Relaxed structures from a DFT study of these cases:
- solid W(C6H9N2O)2O2 (C6H9N2O has SMILES CC(C)([O-])n1cccn1); molecular crystal, 2 formula units per primitive cell, hypothetical packing copied from the Mo analogue
- gaseous W(C6H9N2O)2O2 (C6H9N2O has SMILES CC(C)([O-])n1cccn1); 2 formula units per primitive cell, hypothetical packing copied from the Mo analogue

They can include metastable forms, forms that only their symmetry keeps from distorting, and reference structures, such as a clean host or a free molecule. Many lattices were held, and may come from another functional.

The crystal (W(C6H9N2O)2O2), relaxed in rev-vdW-DF2 with the lattice free:
{"group": "Cc", "cell": {"a": 14.258, "b": 7.506, "c": 14.233, "beta": 99.55}, "sites": [["C", "4a", 0.0389, 0.2143, 0.4683], ["C", "4a", 0.0559, 0.2751, 0.5717], ["C", "4a", 0.1612, 0.3084, 0.6098], ["C", "4a", 0.1766, 0.1889, 0.1255], ["C", "4a", 0.1973, 0.2311, 0.0358], ["C", "4a", 0.2293, 0.0471, 0.3278], ["C", "4a", 0.2485, 0.383, 0.3397], ["C", "4a", 0.278, 0.2105, 0.2953], ["C", "4a", 0.2914, 0.2933, 0.0527], ["C", "4a", 0.4286, 0.1243, 0.6612], ["C", "4a", 0.4321, 0.2045, 0.5728], ["C", "4a", 0.4788, 0.0828, 0.5229], ["H", "4a", 0.067, 0.3116, 0.4222], ["H", "4a", 0.0756, 0.0868, 0.4632], ["H", "4a", 0.1126, 0.1347, 0.147], ["H", "4a", 0.1505, 0.2218, 0.9672], ["H", "4a", 0.1513, 0.0598, 0.3128], ["H", "4a", 0.1704, 0.3467, 0.6855], ["H", "4a", 0.1723, 0.4108, 0.3166], ["H", "4a", 0.189, 0.4153, 0.5693], ["H", "4a", 0.2015, 0.1854, 0.6028], ["H", "4a", 0.2503, 0.0737, 0.7927], ["H", "4a", 0.2515, 0.0333, 0.4053], ["H", "4a", 0.2623, 0.3692, 0.4177], ["H", "4a", 0.2902, 0.4956, 0.3189], ["H", "4a", 0.3362, 0.3386, 0.0027], ["H", "4a", 0.3993, 0.175, 0.7218], ["H", "4a", 0.4063, 0.3358, 0.5491], ["H", "4a", 0.4629, 0.3051, 0.9412], ["H", "4a", 0.498, 0.0898, 0.4522], ["N", "4a", 0.0009, 0.4409, 0.5808], ["N", "4a", 0.2555, 0.2257, 0.1894], ["N", "4a", 0.3258, 0.2909, 0.1465], ["N", "4a", 0.4709, 0.0359, 0.1654], ["O", "4a", 0.0199, 0.1474, 0.6296], ["O", "4a", 0.0697, 0.2721, 0.8284], ["O", "4a", 0.3776, 0.1882, 0.3162], ["O", "4a", 0.4558, 0.4723, 0.7734], ["W", "4a", 0.4702, 0.3018, 0.2478]]}

A free molecule (12 C, 18 H, 4 N, 4 O and 1 W atoms), relaxed in rev-vdW-DF2:
39
pbc="F F F"
H 2.442 3.037 2.028
H 0.999 -3.743 2.072
H -0.113 2.933 3.069
H 2.503 -3.424 -0.221
H 2.217 1.659 -0.37
H -1.051 -1.899 1.76
H -3.493 0.851 2.569
H -2.321 1.934 3.363
H -1.857 0.249 2.968
H -2.494 3.662 1.416
H -2.328 3.062 -0.269
H -3.76 2.615 0.703
H 3.369 -2.149 -2.116
H 3 -0.749 -3.156
H 3.179 -0.52 -1.392
H -0.335 -2.516 -2.903
H 0.949 -2.039 -4.052
H 1.227 -3.402 -2.924
O -2.147 -0.983 -2.018
O -1.387 1.709 -2.193
O -2.141 0.496 0.343
O 0.651 -0.19 -2.119
C 1.563 2.569 1.598
C 0.826 -3.059 1.248
C 0.285 2.526 2.145
C 1.602 -2.913 0.103
C 1.465 1.87 0.384
C -0.215 -2.127 1.106
N -0.491 1.829 1.283
N 1.029 -1.939 -0.642
N 0.211 1.433 0.207
N -0.078 -1.46 -0.048
C -2.431 1.123 2.629
C -2.68 2.812 0.742
C 2.813 -1.201 -2.173
C 0.752 -2.417 -3.039
C -1.967 1.553 1.241
C 1.311 -1.418 -2.023
W -1.106 0.227 -1.318

A free molecule (12 C, 18 H, 4 N, 4 O and 1 W atoms), relaxed in rev-vdW-DF2:
39
pbc="F F F"
H 2.403 3.035 2.094
H 0.983 -3.789 2.013
H -0.162 2.904 3.104
H 2.508 -3.426 -0.26
H 2.215 1.677 -0.32
H -1.061 -1.934 1.719
H -3.515 0.787 2.552
H -2.361 1.871 3.372
H -1.876 0.196 2.955
H -3.784 2.578 0.71
H -2.533 3.625 1.447
H -2.348 3.051 -0.244
H 3.043 -0.682 -3.125
H 3.197 -0.49 -1.354
H 3.402 -2.102 -2.11
H -0.289 -2.464 -2.954
H 1.009 -1.96 -4.075
H 1.275 -3.346 -2.972
O -2.117 -0.961 -2.055
O -1.371 1.737 -2.174
O -2.144 0.478 0.333
O 0.678 -0.152 -2.11
C 1.533 2.565 1.65
C 0.819 -3.088 1.201
C 0.249 2.508 2.182
C 1.606 -2.92 0.067
C 1.453 1.875 0.429
C -0.219 -2.15 1.068
N -0.513 1.812 1.305
N 1.042 -1.93 -0.663
N 0.205 1.431 0.234
N -0.07 -1.461 -0.07
C -2.456 1.069 2.625
C -2.706 2.784 0.76
C 2.844 -1.155 -2.155
C 0.798 -2.359 -3.073
C -1.986 1.524 1.247
C 1.34 -1.38 -2.029
W -1.09 0.243 -1.322
